Relaxed surfaces of LaY2Pd (Pnma)

Miller indices refer to the conventional cell with roughly a = 7.2 Å, b = 9.9 Å, c = 6.6 Å. A slab's termination, or an adsorbate's site, needn't be the most stable one. Unless it was free, the lattice is the bulk crystal's, which may come from another functional.

A (010) slab with CO added as an adsorbate (1 C, 4 La, 1 O, 4 Pd and 8 Y atoms, net moment 0.7 μB), relaxed in r2SCAN with the first 8 atoms held:
18
Lattice="6.5622 0 0 0 7.1823 0 0 0 24.4922" pbc="T T F"
Y 1.176 2.308 6.842
Y 2.105 5.899 6.842
La 4.232 3.381 8.375
La 5.612 6.973 8.375
Pd 2.78 0.793 8.606
Pd 0.501 4.385 8.606
Y 1.142 2.292 10.427
Y 2.139 5.883 10.427
Y 5.385 4.828 11.517
Y 4.408 1.293 11.595
Pd 6.159 2.733 13.29
Pd 3.79 6.299 13.275
La 1.078 0.226 13.56
La 2.145 4.009 13.976
Y 5.354 4.73 15.238
O 0.838 5.603 15.309
Y 4.917 0.933 15.376
C 6.528 6.664 15.617

A (010) slab with CO added as an adsorbate (1 C, 4 La, 1 O, 4 Pd and 8 Y atoms, net moment 0.8 μB), relaxed in r2SCAN with the first 8 atoms held:
18
Lattice="6.5622 0 0 0 7.1823 0 0 0 24.4922" pbc="T T F"
Y 1.176 2.308 6.842
Y 2.105 5.899 6.842
La 4.232 3.381 8.375
La 5.612 6.973 8.375
Pd 2.78 0.793 8.606
Pd 0.501 4.385 8.606
Y 1.142 2.292 10.427
Y 2.139 5.883 10.427
Y 4.411 1.271 11.52
Y 5.389 4.836 11.585
Pd 3.7 6.341 13.234
Pd 5.985 2.694 13.362
La 0.991 0.24 13.592
La 1.917 4.113 14.161
Y 4.649 0.96 15.223
Y 5.185 4.675 15.272
C 0.624 5.712 15.308
O 6.245 6.706 15.663

A (010) slab with CO added as an adsorbate (1 C, 4 La, 1 O, 4 Pd and 8 Y atoms, net moment 0.2 μB), relaxed in r2SCAN with the first 8 atoms held:
18
Lattice="6.5622 0 0 0 7.1823 0 0 0 24.4922" pbc="T T F"
Y 1.176 2.308 6.842
Y 2.105 5.899 6.842
La 4.232 3.381 8.375
La 5.612 6.973 8.375
Pd 2.78 0.793 8.606
Pd 0.501 4.385 8.606
Y 1.142 2.292 10.427
Y 2.139 5.883 10.427
Y 4.371 1.201 11.596
Y 5.467 4.844 11.561
Pd 6.104 2.688 13.226
La 1.015 0.336 13.739
Pd 4.369 6.352 13.683
La 2.588 3.972 13.755
Y 4.272 1.335 15.326
O 2.177 1.937 15.283
C 1.013 2.674 15.333
Y 6.065 4.325 15.423

A (010) slab (4 La, 4 Pd and 8 Y atoms, net moment 1.7 μB), relaxed in r2SCAN with the first 8 atoms held:
16
Lattice="6.5622 0 0 0 7.1823 0 0 0 24.4922" pbc="T T F"
Y 1.176 2.308 6.842
Y 2.105 5.899 6.842
La 4.232 3.381 8.375
La 5.612 6.973 8.375
Pd 2.78 0.793 8.606
Pd 0.501 4.385 8.606
Y 1.142 2.292 10.427
Y 2.139 5.883 10.427
Y 4.419 1.296 11.567
Y 5.42 4.893 11.559
Pd 6.082 2.801 13.372
Pd 3.803 6.383 13.397
La 0.97 0.206 13.609
La 2.351 3.809 13.632
Y 4.492 1.284 15.15
Y 5.428 4.871 15.153
